Relaxed structures: GaAs/AlP on GaAs0.125P0.875(110)

Each layer is strained to the substrate's lattice, and an alloy is one quasirandom cell.

A superlattice of the two layers (Al8As8Ga8P8), relaxed in r2SCAN:
32
Lattice="3.8622 0 0 0 5.462 0 0 0 31.7759" pbc="T T T"
Ga 0 0.053 0.995
As 1.931 4.083 1.011
As 0 1.362 3.048
Ga 1.931 2.781 3.061
Ga 0 0.046 5.094
As 1.931 4.093 5.103
As 0 1.361 7.138
Ga 1.931 2.775 7.144
Ga 0 0.044 9.181
As 1.931 4.092 9.187
As 0 1.363 11.221
Ga 1.931 2.777 11.231
Ga 0 0.051 13.262
As 1.931 4.093 13.275
As 0 1.352 15.312
Ga 1.931 2.784 15.328
P 1.931 4.084 17.297
Al 0 5.428 17.316
P 0 1.347 19.229
Al 1.931 2.707 19.217
P 1.931 4.077 21.148
Al 0 5.442 21.156
P 0 1.347 23.086
Al 1.931 2.712 23.08
P 1.931 4.077 25.011
Al 0 5.443 25.016
P 0 1.345 26.949
Al 1.931 2.711 26.941
P 1.931 4.078 28.868
Al 0 5.438 28.88
P 0 1.352 30.801
Al 1.931 2.696 30.782
